Relaxed structures from a DFT study of the midpoint of the slip by 1/6[11-2] on (111) in a random fcc Cu0.917Pd0.083 alloy

They can include metastable forms and reference structures, such as a clean host or a free molecule. Learned potentials proposed many of the starting structures, and made any amorphous part.

The alloy (Cu66Pd6), relaxed in r2SCAN with the slip held at 50% of its length:
72
Lattice="7.6599 -4.4225 0 0 8.8449 0 -0.6383 0.3685 12.5681" pbc="T T T"
Cu 4.446 -1.117 1.104
Cu 3.154 5.524 1.137
Cu 7.041 -1.139 1.207
Cu 0.651 1.092 1.194
Pd 5.725 1.116 1.155
Cu 1.901 3.329 1.209
Cu 7.042 3.321 1.196
Cu 4.432 3.373 1.207
Cu 0.657 5.513 1.212
Cu 5.773 5.497 1.151
Cu 3.151 1.153 1.254
Cu 1.902 7.712 1.254
Cu 7.061 -2.602 3.247
Pd 4.445 6.245 3.221
Cu 3.191 -0.341 3.268
Cu 5.759 -0.344 3.283
Cu 1.905 1.848 3.285
Cu 4.452 1.859 3.314
Cu 7.032 1.854 3.306
Cu 3.152 4.023 3.287
Cu 5.757 4.012 3.267
Cu 0.626 4.056 3.286
Cu 1.874 6.258 3.295
Cu 0.643 8.47 3.277
Cu 1.947 0.355 5.31
Cu 0.693 2.616 5.325
Cu 7.02 4.736 5.314
Pd 5.789 -1.835 5.412
Cu 4.466 0.392 5.366
Cu 7.055 0.415 5.374
Cu 3.19 2.574 5.373
Cu 5.743 2.572 5.37
Cu 4.455 4.743 5.377
Cu 1.924 4.805 5.367
Cu 0.646 7.011 5.373
Cu 3.17 7.008 5.382
Pd 0.663 1.093 7.389
Cu 3.233 1.103 7.436
Cu 5.749 1.106 7.441
Cu 4.462 3.302 7.447
Cu 7.004 3.277 7.442
Cu 1.945 3.358 7.449
Cu 3.195 5.53 7.447
Cu 1.937 7.706 7.441
Cu 4.465 -1.099 7.483
Cu 7.058 -1.035 7.476
Cu 0.655 5.547 7.453
Cu 5.705 5.478 7.467
Cu 3.184 -0.371 9.491
Cu 5.733 -0.332 9.521
Cu 4.464 1.848 9.515
Cu 7.022 1.829 9.524
Cu 1.959 1.886 9.53
Cu 5.725 4.022 9.52
Cu 0.661 4.096 9.547
Cu 3.2 4.064 9.535
Cu 1.913 6.264 9.533
Cu 4.43 6.266 9.53
Cu 0.623 8.418 9.531
Pd 7.003 -2.562 9.589
Cu 4.487 0.357 11.529
Pd 1.911 0.367 11.645
Cu 7.012 0.371 11.633
Cu 3.223 2.606 11.639
Cu 5.76 2.597 11.552
Cu 1.916 4.779 11.611
Cu 4.466 4.786 11.604
Cu 0.623 6.963 11.636
Cu 3.199 6.957 11.579
Cu 5.704 -1.812 11.657
Cu 0.632 2.63 11.669
Cu 6.969 4.781 11.66

The alloy (Cu66Pd6), relaxed in r2SCAN with the slip held at 50% of its length:
72
Lattice="7.6599 -4.4225 0 0 8.8449 0 0 -0.7371 12.567" pbc="T T T"
Cu 6.405 -3.681 1.049
Cu 3.783 5.15 1.028
Cu 2.543 -1.507 1.146
Cu 5.07 -1.522 1.125
Cu 1.277 0.748 1.146
Cu 0.009 2.911 1.122
Cu 2.554 2.953 1.123
Cu 5.091 3.012 1.121
Cu 1.283 5.138 1.121
Cu 0.016 7.412 1.117
Pd 6.374 0.738 1.163
Cu 3.81 0.753 1.176
Cu 6.395 -1.409 3.243
Cu 0.022 0.73 3.222
Pd 5.082 5.132 3.181
Cu 2.529 5.168 3.245
Cu 3.819 -1.434 3.268
Cu 2.536 0.73 3.272
Cu 5.075 0.736 3.346
Cu 3.802 2.884 3.267
Cu 6.392 2.882 3.253
Cu 1.274 2.959 3.256
Cu 0.035 5.171 3.33
Cu 1.276 7.364 3.256
Cu 2.582 -0.751 5.301
Cu 1.326 1.515 5.304
Cu 7.656 3.633 5.293
Cu 2.568 3.705 5.333
Pd 6.42 -2.939 5.383
Cu 5.104 -0.719 5.368
Cu 3.822 1.467 5.374
Cu 6.382 1.464 5.371
Cu 5.093 3.636 5.358
Cu 0.035 3.729 5.363
Cu 1.296 5.908 5.361
Cu 3.813 5.9 5.358
Pd 1.3 -0.011 7.37
Cu 3.873 -0.005 7.431
Cu 6.387 -0.001 7.438
Cu 5.1 2.194 7.439
Cu 7.643 2.172 7.428
Cu 2.581 2.258 7.427
Cu 1.294 4.443 7.432
Cu 3.834 4.424 7.428
Cu 6.342 4.372 7.449
Cu 2.583 6.602 7.426
Cu 5.105 -2.209 7.47
Cu 0.029 2.281 7.456
Cu 3.834 -1.475 9.484
Cu 6.359 -1.435 9.52
Cu 5.105 0.737 9.52
Cu 7.656 0.724 9.511
Cu 2.6 0.784 9.503
Cu 6.363 2.908 9.513
Cu 1.301 2.99 9.514
Cu 3.841 2.961 9.511
Cu 2.554 5.16 9.514
Cu 5.064 5.164 9.518
Cu 1.263 7.309 9.502
Pd 7.637 -3.666 9.568
Cu 6.347 -2.921 11.636
Pd 2.549 -0.735 11.6
Cu 5.116 -0.741 11.585
Cu 1.283 1.52 11.641
Cu 3.857 1.51 11.612
Cu 6.379 1.48 11.584
Cu 0.004 3.67 11.576
Cu 2.55 3.681 11.578
Cu 5.108 3.693 11.573
Cu 7.629 3.655 11.62
Cu 1.253 5.849 11.607
Cu 3.827 5.874 11.583

The alloy (Cu66Pd6), relaxed in r2SCAN with the slip held at 50% of its length:
72
Lattice="7.6599 -4.4225 0 0 8.8449 0 0.6383 0.3685 12.564" pbc="T T T"
Cu 5.068 -1.486 1.078
Cu 7.664 -1.497 1.101
Cu 1.265 0.737 1.121
Cu 3.804 0.756 1.135
Pd 6.376 0.753 1.084
Cu 2.548 2.945 1.108
Cu 5.092 2.994 1.123
Cu 7.679 2.974 1.109
Cu 1.298 5.143 1.098
Cu 3.81 5.143 1.089
Cu 6.381 5.151 1.09
Cu 2.55 7.338 1.13
Cu 7.705 -2.969 3.13
Cu 3.823 -0.719 3.183
Cu 6.389 -0.697 3.17
Cu 2.538 1.469 3.179
Cu 5.084 1.495 3.225
Cu 7.673 1.49 3.217
Cu 3.78 3.646 3.204
Cu 1.251 3.683 3.178
Cu 6.411 3.661 3.212
Cu 2.506 5.878 3.193
Pd 5.099 5.883 3.229
Cu 1.297 8.095 3.175
Pd 7.042 -1.853 5.319
Cu 0.623 0.311 5.272
Cu 3.219 0.371 5.274
Cu 5.746 0.385 5.332
Cu 1.984 2.63 5.279
Cu 7.016 2.556 5.348
Cu 0.688 4.83 5.332
Cu 3.219 4.818 5.332
Cu 1.92 7.014 5.327
Cu 4.43 -1.817 5.395
Cu 4.478 2.579 5.351
Cu 5.731 4.723 5.404
Pd 1.936 1.1 7.347
Cu 6.984 -3.357 7.436
Cu 3.207 -1.132 7.42
Cu 5.75 -1.104 7.448
Cu 4.514 1.097 7.406
Cu 7.03 1.098 7.409
Cu 5.743 3.293 7.44
Cu 0.662 3.378 7.418
Cu 3.225 3.362 7.413
Cu 1.933 5.549 7.414
Cu 4.47 5.532 7.438
Cu 0.617 7.703 7.406
Cu 5.704 -2.574 9.513
Cu 1.893 -0.427 9.483
Cu 4.47 -0.375 9.463
Cu 7.001 -0.334 9.492
Cu 5.745 1.841 9.495
Cu 3.24 1.886 9.485
Cu 6.999 4.024 9.5
Cu 1.946 4.095 9.494
Cu 4.48 4.066 9.509
Cu 0.631 6.254 9.486
Cu 3.189 6.266 9.509
Pd 0.619 1.863 9.554
Cu 5.751 0.362 11.539
Cu 7.016 2.601 11.545
Cu 0.652 4.773 11.54
Cu 4.464 -1.875 11.58
Cu 6.989 -1.823 11.629
Cu 0.596 0.346 11.622
Pd 3.181 0.365 11.576
Cu 1.925 2.625 11.623
Cu 4.496 2.615 11.595
Cu 3.201 4.79 11.583
Cu 5.744 4.801 11.582
Cu 1.887 6.957 11.587

The alloy (Cu66Pd6), relaxed in r2SCAN with the slip held at 50% of its length:
72
Lattice="7.6599 -4.4225 0 0 8.8449 0 -0.6383 0.3685 12.5689" pbc="T T T"
Cu 3.801 5.14 1.041
Cu 5.066 -1.474 1.054
Cu 1.262 0.743 1.122
Pd 6.38 0.745 1.088
Cu 3.803 0.758 1.117
Cu 0 2.923 1.102
Cu 2.546 2.944 1.09
Cu 5.089 2.988 1.087
Cu 1.3 5.145 1.082
Cu 6.39 5.147 1.057
Cu 2.551 7.346 1.113
Cu 0.025 7.391 1.089
Pd 5.078 5.876 3.141
Cu 1.294 -0.745 3.163
Cu 3.811 -0.705 3.187
Cu 6.392 -0.714 3.206
Cu 0.028 1.462 3.156
Cu 2.556 1.471 3.165
Cu 5.085 1.487 3.205
Cu 3.797 3.649 3.171
Cu 6.394 3.642 3.155
Cu 1.268 3.692 3.16
Cu 0.019 5.908 3.205
Cu 2.514 5.892 3.171
Cu 1.35 2.247 5.178
Cu 2.577 4.439 5.244
Cu 0.011 8.772 5.173
Pd 6.419 -2.205 5.348
Cu 2.543 0.014 5.266
Cu 5.084 0.032 5.27
Cu 3.839 2.213 5.263
Cu 6.388 2.19 5.255
Cu 5.109 4.374 5.288
Cu 0.042 4.453 5.282
Cu 1.285 6.632 5.261
Cu 3.789 6.653 5.284
Pd 0.676 1.087 7.318
Cu 4.498 -1.116 7.4
Cu 3.253 1.092 7.393
Cu 5.748 1.117 7.401
Cu 4.452 3.302 7.411
Cu 6.999 3.291 7.377
Cu 1.935 3.353 7.377
Cu 3.185 5.522 7.406
Cu 0.645 5.556 7.41
Cu 1.963 7.694 7.39
Cu 7.04 -1.016 7.469
Cu 5.679 5.483 7.461
Cu 3.197 -0.373 9.441
Pd 7.009 -2.567 9.545
Cu 5.716 -0.331 9.491
Cu 4.464 1.846 9.483
Cu 7.014 1.833 9.476
Cu 1.963 1.886 9.465
Cu 5.723 4.016 9.49
Cu 0.673 4.096 9.495
Cu 3.2 4.067 9.482
Cu 1.913 6.267 9.49
Cu 4.422 6.276 9.499
Cu 0.624 8.413 9.459
Cu 4.473 0.368 11.531
Cu 7.034 0.35 11.539
Cu 5.741 2.592 11.54
Cu 5.714 -1.821 11.616
Pd 1.901 0.369 11.56
Cu 0.645 2.625 11.62
Cu 3.215 2.616 11.576
Cu 1.923 4.789 11.563
Cu 4.469 4.8 11.558
Cu 6.984 4.76 11.609
Cu 0.615 6.956 11.573
Cu 3.187 6.975 11.56

The alloy (Cu66Pd6), relaxed in r2SCAN with the slip held at 50% of its length:
72
Lattice="7.6599 -4.4225 0 0 8.8449 0 0 -0.7371 12.5717" pbc="T T T"
Cu 6.393 -3.699 1.041
Cu 5.066 -1.474 1.032
Cu 3.801 5.137 1.022
Cu 2.55 -1.504 1.099
Cu 1.262 0.742 1.108
Pd 6.379 0.75 1.071
Cu 3.802 0.761 1.102
Cu 0 2.923 1.09
Cu 2.545 2.946 1.078
Cu 5.09 2.99 1.072
Cu 1.3 5.144 1.067
Cu 0.026 7.39 1.071
Pd 5.08 -2.972 3.116
Cu 1.286 -0.743 3.15
Cu 3.821 -0.709 3.148
Cu 0.034 1.457 3.14
Cu 6.397 3.642 3.145
Cu 6.395 -0.712 3.181
Cu 2.549 1.478 3.155
Cu 5.082 1.489 3.194
Cu 3.794 3.648 3.157
Cu 1.266 3.69 3.154
Cu 0.018 5.912 3.19
Cu 2.513 5.89 3.158
Cu 0 -0.057 5.192
Cu 2.585 -0.009 5.186
Cu 5.1 0.023 5.25
Cu 6.379 2.198 5.248
Cu 1.331 2.255 5.2
Cu 2.563 4.439 5.239
Cu 1.286 6.642 5.245
Cu 3.809 -2.203 5.26
Pd 6.431 -2.204 5.305
Cu 3.826 2.206 5.255
Cu 5.092 4.369 5.258
Cu 0.036 4.467 5.259
Cu 6.342 -3.747 7.344
Cu 2.578 -1.503 7.312
Pd 1.304 0.74 7.261
Cu 3.872 0.731 7.321
Cu 6.388 0.734 7.328
Cu 5.101 2.927 7.329
Cu 7.643 2.908 7.314
Cu 2.582 2.998 7.329
Cu 1.294 5.185 7.332
Cu 3.835 5.163 7.326
Cu 5.106 -1.471 7.368
Cu 0.026 3.012 7.393
Cu 3.826 -1.473 9.441
Cu 1.265 7.317 9.426
Pd 7.637 -3.678 9.54
Cu 6.36 -1.439 9.483
Cu 5.105 0.742 9.463
Cu 7.657 0.719 9.456
Cu 2.598 0.783 9.473
Cu 6.364 2.914 9.457
Cu 1.309 2.986 9.483
Cu 3.84 2.961 9.469
Cu 2.553 5.159 9.468
Cu 5.062 5.171 9.477
Cu 5.112 -0.734 11.518
Cu 6.382 1.49 11.518
Cu 0.012 3.67 11.529
Cu 2.562 3.683 11.548
Cu 5.111 3.694 11.538
Cu 3.826 5.867 11.544
Cu 6.35 -2.928 11.606
Pd 2.536 -0.741 11.555
Cu 1.28 1.519 11.61
Cu 3.855 1.512 11.566
Cu 7.623 3.654 11.594
Cu 1.254 5.851 11.553

The alloy (Cu66Pd6), relaxed in r2SCAN with the slip held at 50% of its length:
72
Lattice="7.6599 -4.4225 0 0 8.8449 0 0.6383 0.3685 12.5696" pbc="T T T"
Cu 5.059 -1.468 1.025
Cu 2.537 2.937 1.032
Cu 3.794 5.138 0.997
Cu 6.387 5.147 1.038
Cu 7.67 -1.503 1.071
Cu 1.268 0.744 1.088
Pd 6.386 0.749 1.064
Cu 3.804 0.764 1.081
Cu 5.088 2.99 1.051
Cu 7.687 2.967 1.081
Cu 1.303 5.139 1.061
Cu 2.552 7.346 1.083
Cu 7.695 -2.968 3.126
Cu 3.82 -0.706 3.138
Cu 2.551 1.479 3.133
Cu 3.789 3.648 3.129
Cu 6.393 3.641 3.138
Cu 1.27 3.686 3.134
Cu 2.511 5.895 3.146
Pd 5.074 5.873 3.102
Cu 1.288 8.105 3.142
Cu 6.399 -0.717 3.168
Cu 5.087 1.489 3.179
Cu 7.681 1.489 3.186
Cu 2.582 -0.007 5.178
Cu 5.105 0.023 5.235
Cu 7.697 0.043 5.241
Cu 1.332 2.247 5.182
Cu 3.83 2.207 5.227
Cu 6.382 2.199 5.243
Cu 2.563 4.441 5.214
Cu 5.091 4.37 5.243
Cu 7.656 4.363 5.183
Cu 1.286 6.646 5.241
Cu 3.805 6.645 5.248
Pd 6.428 -2.208 5.289
Cu 5.108 -1.472 7.35
Pd 1.291 0.725 7.259
Cu 3.874 0.734 7.294
Cu 6.391 0.732 7.318
Cu 5.1 2.928 7.31
Cu 7.647 2.912 7.325
Cu 2.583 2.993 7.286
Cu 6.343 5.105 7.34
Cu 1.294 5.184 7.31
Cu 3.829 5.16 7.303
Cu 2.574 7.345 7.311
Cu 7.695 -1.405 7.354
Cu 3.837 -0.748 9.341
Cu 2.6 1.526 9.347
Cu 6.362 -0.712 9.417
Cu 5.103 1.471 9.392
Cu 7.655 1.467 9.395
Cu 6.346 3.643 9.39
Cu 1.319 3.738 9.384
Cu 3.834 3.69 9.384
Cu 2.551 5.908 9.399
Cu 5.048 5.88 9.386
Pd 7.636 -2.933 9.486
Cu 1.284 8.077 9.45
Cu 4.467 -1.87 11.511
Pd 3.183 0.364 11.518
Cu 5.764 0.389 11.513
Cu 1.88 2.593 11.518
Cu 4.496 2.619 11.532
Cu 7.031 2.605 11.508
Cu 0.649 4.775 11.512
Cu 3.186 4.774 11.516
Cu 5.751 4.806 11.515
Cu 6.992 -1.802 11.622
Cu 0.61 0.338 11.624
Cu 1.894 6.946 11.57

The alloy (Cu66Pd6), relaxed in r2SCAN with the slip held at 50% of its length:
72
Lattice="7.6581 -4.4214 0 0 8.8428 0 -0.6382 0.3685 12.5665" pbc="T T T"
Cu 1.955 3.301 1.134
Cu 5.736 -3.311 1.196
Cu 1.93 -1.059 1.17
Cu 4.466 -1.124 1.207
Cu 7.001 -1.13 1.176
Cu 0.622 1.119 1.16
Cu 3.218 1.089 1.156
Cu 4.491 3.313 1.186
Pd 0.643 5.542 1.158
Cu 3.236 5.531 1.177
Cu 5.704 1.076 1.276
Cu 7.016 3.391 1.288
Cu 3.224 4.084 3.227
Cu 4.469 -2.578 3.286
Cu 6.981 -2.595 3.278
Cu 3.215 -0.39 3.26
Cu 5.745 -0.389 3.283
Pd 1.914 1.846 3.265
Cu 4.499 1.849 3.282
Cu 7.01 1.843 3.322
Cu 0.594 4.05 3.266
Cu 5.731 4.058 3.301
Cu 1.937 6.306 3.268
Cu 0.622 8.448 3.286
Cu 1.871 0.315 5.335
Cu 4.484 0.354 5.314
Cu 3.235 2.59 5.341
Cu 3.209 -1.81 5.368
Cu 5.745 -1.848 5.365
Cu 6.985 0.355 5.367
Cu 0.604 2.545 5.399
Cu 5.741 2.579 5.371
Pd 1.913 4.791 5.356
Cu 4.499 4.807 5.362
Cu 7.004 4.78 5.365
Cu 0.602 7.013 5.374
Cu 5.741 -3.31 7.446
Cu 4.484 -1.136 7.447
Cu 7.015 -1.11 7.449
Pd 3.144 1.071 7.388
Cu 5.767 1.089 7.417
Cu 4.469 3.359 7.423
Cu 1.875 7.684 7.441
Cu 0.578 1.088 7.451
Cu 1.891 3.325 7.484
Cu 6.997 3.312 7.451
Cu 0.613 5.525 7.473
Cu 3.207 5.538 7.472
Cu 4.472 -2.58 9.532
Cu 7.016 -2.574 9.53
Cu 0.638 -0.363 9.514
Cu 3.176 -0.417 9.546
Cu 5.756 -0.404 9.525
Cu 1.866 1.849 9.545
Pd 4.466 1.844 9.542
Cu 7.059 1.843 9.516
Cu 0.64 4.051 9.523
Cu 3.174 4.088 9.538
Cu 5.76 4.098 9.524
Cu 1.926 6.257 9.518
Cu 0.719 7.031 11.549
Cu 7.058 -4.025 11.618
Cu 5.752 -1.86 11.612
Cu 3.213 -1.837 11.615
Cu 7.038 0.313 11.554
Cu 1.936 0.382 11.593
Cu 0.636 2.579 11.601
Cu 3.142 2.615 11.636
Cu 1.911 4.812 11.606
Cu 4.448 4.827 11.615
Cu 4.471 0.334 11.67
Pd 5.786 2.601 11.716

The alloy (Cu66Pd6), relaxed in r2SCAN with the slip held at 50% of its length:
72
Lattice="7.6581 -4.4214 0 0 8.8428 0 0 -0.7369 12.5641" pbc="T T T"
Cu 1.265 0.76 1.039
Cu 6.369 -3.682 1.097
Cu 5.105 -1.492 1.114
Cu 7.64 -1.523 1.09
Cu 2.578 -1.411 1.127
Cu 3.875 0.739 1.056
Cu 2.571 2.911 1.121
Pd 1.27 5.173 1.143
Cu 3.854 5.157 1.134
Cu 6.369 0.688 1.173
Cu 5.103 2.958 1.167
Cu 0.02 7.46 1.181
Cu 7.628 -3.699 3.229
Cu 6.383 -1.471 3.236
Pd 2.548 0.735 3.217
Cu 1.236 2.988 3.221
Cu 3.855 2.996 3.247
Cu 3.854 -1.518 3.253
Cu 5.121 0.741 3.257
Cu 7.627 0.738 3.338
Cu 6.38 2.938 3.282
Cu 2.582 5.191 3.302
Cu 5.124 5.162 3.265
Cu 1.261 7.311 3.272
Cu 6.392 -2.946 5.332
Cu 2.512 -0.79 5.31
Cu 5.125 -0.752 5.29
Cu 7.623 -0.752 5.35
Cu 3.863 1.478 5.318
Cu 5.14 3.706 5.348
Cu 7.644 3.679 5.338
Cu 1.245 1.44 5.362
Cu 6.369 1.477 5.363
Pd 2.546 3.677 5.367
Cu 1.238 5.907 5.376
Cu 3.854 5.924 5.369
Cu 5.13 -2.24 7.43
Cu 1.218 -0.02 7.425
Pd 3.784 -0.038 7.365
Cu 6.407 -0.016 7.4
Cu 0.002 2.205 7.424
Cu 7.632 2.21 7.438
Cu 5.099 2.257 7.403
Cu 6.379 4.433 7.425
Cu 2.514 6.578 7.436
Cu 2.526 2.212 7.478
Cu 1.249 4.42 7.471
Cu 3.843 4.435 7.47
Cu 7.657 -3.674 9.502
Cu 3.814 -1.528 9.529
Cu 6.404 -1.508 9.503
Cu 2.504 0.738 9.53
Pd 5.106 0.739 9.517
Cu 1.274 2.949 9.518
Cu 3.811 2.981 9.523
Cu 6.395 2.997 9.498
Cu 0.044 5.159 9.505
Cu 2.557 5.152 9.526
Cu 5.108 5.159 9.52
Cu 1.276 7.37 9.504
Cu 6.382 -2.958 11.585
Cu 5.115 -0.789 11.614
Cu 0.029 -0.687 11.573
Cu 2.574 -0.724 11.578
Cu 1.28 1.491 11.581
Cu 3.802 1.497 11.62
Cu 0.009 3.646 11.571
Cu 2.564 3.684 11.587
Cu 5.089 3.713 11.6
Cu 1.338 5.935 11.582
Cu 3.835 5.888 11.613
Pd 6.434 1.497 11.678

The alloy (Cu66Pd6), relaxed in r2SCAN with the slip held at 50% of its length:
72
Lattice="7.6581 -4.4214 0 0 8.8428 0 0.6382 0.3685 12.5653" pbc="T T T"
Cu 5.114 -1.486 1.104
Cu 7.653 -1.516 1.116
Cu 2.58 -1.42 1.095
Cu 1.274 0.742 1.076
Cu 3.852 0.735 1.068
Cu 6.359 0.697 1.138
Cu 2.565 2.946 1.062
Cu 5.094 2.963 1.124
Cu 6.379 5.149 1.102
Pd 1.27 5.167 1.098
Cu 3.863 5.181 1.078
Cu 7.673 3.002 1.175
Cu 3.851 3.72 3.105
Cu 7.608 -2.979 3.189
Cu 3.864 -0.753 3.178
Cu 6.391 -0.764 3.179
Pd 2.553 1.488 3.197
Cu 5.144 1.462 3.152
Cu 7.642 1.474 3.244
Cu 6.358 3.673 3.211
Cu 5.102 5.894 3.191
Cu 2.57 5.952 3.162
Cu 1.258 8.087 3.204
Cu 1.259 3.7 3.258
Cu 4.478 2.567 5.237
Cu 4.5 -1.81 5.335
Cu 7.041 -1.833 5.327
Cu 3.136 0.29 5.321
Cu 0.624 0.363 5.334
Cu 5.762 0.362 5.269
Cu 7.008 2.588 5.343
Pd 3.195 4.787 5.312
Cu 5.792 4.823 5.329
Cu 1.871 7 5.336
Cu 1.885 2.547 5.416
Cu 0.6 4.788 5.367
Pd 4.418 1.079 7.34
Cu 7.019 -3.307 7.418
Cu 3.155 -1.163 7.414
Cu 5.763 -1.131 7.411
Cu 1.854 1.079 7.437
Cu 7.042 1.091 7.392
Cu 0.633 3.311 7.439
Cu 5.734 3.361 7.37
Cu 1.897 5.522 7.445
Cu 4.483 5.54 7.438
Cu 0.616 7.727 7.419
Cu 3.17 3.328 7.455
Cu 5.746 -2.575 9.503
Cu 1.913 -0.37 9.496
Cu 4.446 -0.414 9.507
Cu 7.033 -0.404 9.5
Cu 0.634 1.849 9.509
Cu 3.141 1.849 9.519
Pd 5.744 1.846 9.493
Cu 1.913 4.051 9.506
Cu 4.456 4.087 9.495
Cu 7.039 4.1 9.481
Cu 0.686 6.256 9.486
Cu 3.197 6.26 9.497
Cu 3.207 4.793 11.546
Cu 7.021 -1.853 11.591
Cu 4.477 -1.839 11.582
Cu 5.741 0.324 11.603
Cu 0.673 0.415 11.585
Cu 3.207 0.386 11.571
Cu 1.914 2.59 11.585
Cu 4.44 2.599 11.598
Cu 0.639 4.742 11.555
Cu 5.737 4.82 11.575
Cu 1.978 7.039 11.557
Pd 7.075 2.6 11.651

The alloy (Cu66Pd6), relaxed in r2SCAN with the slip held at 50% of its length:
72
Lattice="7.6581 -4.4214 0 0 8.8428 0 -0.6382 0.3685 12.5624" pbc="T T T"
Cu 2.568 2.951 1.049
Cu 5.117 -1.49 1.092
Cu 2.584 -1.426 1.081
Cu 1.268 0.74 1.051
Cu 3.856 0.732 1.053
Cu 6.356 0.699 1.13
Cu -0.013 2.91 1.097
Cu 5.091 2.961 1.129
Pd 1.276 5.175 1.08
Cu 3.865 5.176 1.081
Cu 6.38 5.151 1.088
Cu 0.011 7.422 1.139
Cu 3.852 3.727 3.141
Cu 5.113 -2.945 3.178
Cu 3.863 -0.763 3.155
Cu 6.377 -0.75 3.185
Cu -0.039 1.461 3.182
Pd 2.55 1.48 3.161
Cu 5.146 1.465 3.166
Cu 1.227 3.687 3.195
Cu 6.381 3.685 3.182
Cu -0.018 5.897 3.208
Cu 2.575 5.933 3.183
Cu 1.255 8.075 3.157
Cu 2.523 -0.082 5.187
Cu 3.905 2.221 5.2
Cu 5.159 4.436 5.241
Cu 3.845 -2.194 5.275
Cu 6.374 -2.207 5.266
Cu 5.083 -0.005 5.254
Cu 1.241 2.181 5.322
Cu 6.384 2.218 5.254
Cu -0.065 4.426 5.273
Pd 2.551 4.416 5.301
Cu 1.233 6.644 5.251
Cu 0 8.839 5.261
Pd 3.13 1.086 7.296
Cu 4.464 3.355 7.349
Cu 4.491 -1.131 7.412
Cu 7.019 -1.118 7.404
Cu 0.554 1.089 7.428
Cu 5.79 1.079 7.359
Cu 7.005 3.305 7.392
Cu 0.65 5.512 7.388
Cu 5.726 5.531 7.399
Cu 1.881 7.693 7.386
Cu 1.866 3.325 7.483
Cu 3.206 5.552 7.466
Cu 4.473 -2.574 9.504
Cu 7.011 -2.567 9.492
Cu 0.637 -0.368 9.474
Cu 3.169 -0.412 9.486
Cu 5.762 -0.402 9.482
Cu 1.866 1.842 9.509
Pd 4.466 1.836 9.465
Cu 7.07 1.835 9.451
Cu 0.63 4.059 9.495
Cu 3.184 4.082 9.491
Cu 5.763 4.096 9.46
Cu 1.918 6.265 9.483
Cu 7.022 0.326 11.538
Cu 1.934 4.794 11.531
Cu 0.698 7.04 11.532
Cu 7.052 -4.007 11.56
Cu 5.748 -1.851 11.577
Cu 3.201 -1.841 11.573
Cu 4.465 0.322 11.587
Cu 1.932 0.382 11.554
Cu 0.639 2.593 11.567
Cu 3.166 2.596 11.586
Pd 5.791 2.598 11.626
Cu 4.461 4.819 11.57

The alloy (Cu66Pd6), relaxed in r2SCAN with the slip held at 50% of its length:
72
Lattice="7.6581 -4.4214 0 0 8.8428 0 0 -0.7369 12.5685" pbc="T T T"
Cu 1.273 0.74 1.035
Cu 3.858 0.735 1.034
Cu 2.571 2.952 1.029
Cu 6.38 -3.694 1.075
Cu 5.113 -1.494 1.072
Cu 7.645 -1.514 1.07
Cu 2.584 -1.423 1.059
Cu 6.355 0.697 1.119
Cu 5.091 2.962 1.117
Pd 1.272 5.177 1.055
Cu 3.862 5.175 1.061
Cu 0.014 7.425 1.135
Cu 3.859 -0.758 3.137
Pd 2.556 1.477 3.144
Cu 3.857 3.725 3.123
Cu 7.622 -2.967 3.16
Cu 5.111 -2.946 3.164
Cu 1.255 -0.764 3.155
Cu 6.382 -0.759 3.153
Cu 5.143 1.473 3.155
Cu 7.639 1.477 3.198
Cu 1.228 3.681 3.156
Cu 6.374 3.687 3.178
Cu 2.573 5.943 3.15
Cu 7.641 -4.431 5.247
Cu 3.851 -2.179 5.244
Cu 2.504 -0.058 5.204
Cu 5.122 -0.017 5.188
Cu 7.622 -0.015 5.24
Cu 3.875 2.228 5.216
Cu 6.375 2.213 5.249
Pd 2.553 4.429 5.24
Cu 1.236 6.645 5.247
Cu 6.385 -2.219 5.251
Cu 1.246 2.174 5.285
Cu 5.14 4.437 5.253
Pd 3.769 0.718 7.247
Cu 6.38 -3.685 7.347
Cu 2.518 -1.534 7.314
Cu 5.122 -1.499 7.331
Cu 7.653 -1.476 7.336
Cu 1.217 0.711 7.341
Cu 6.406 0.728 7.277
Cu 7.639 2.937 7.327
Cu 5.11 2.975 7.334
Cu 1.253 5.158 7.346
Cu 2.525 2.969 7.366
Cu 3.849 5.171 7.361
Cu 7.656 -3.677 9.484
Cu 3.806 -1.519 9.453
Cu 6.396 -1.528 9.473
Pd 5.115 0.719 9.469
Cu 2.51 0.754 9.493
Cu 1.272 2.945 9.471
Cu 3.821 2.984 9.469
Cu 6.4 3 9.464
Cu 0.039 5.157 9.45
Cu 2.553 5.158 9.456
Cu 5.106 5.157 9.483
Cu 1.275 7.384 9.457
Cu 2.575 -0.717 11.534
Cu 0 3.639 11.519
Cu 2.568 3.691 11.512
Cu 1.338 5.941 11.516
Cu 6.383 -2.964 11.564
Cu 5.104 -0.788 11.58
Cu 0.034 -0.692 11.556
Cu 1.278 1.486 11.556
Cu 3.807 1.495 11.572
Pd 6.433 1.492 11.632
Cu 5.096 3.713 11.559
Cu 3.836 5.897 11.552
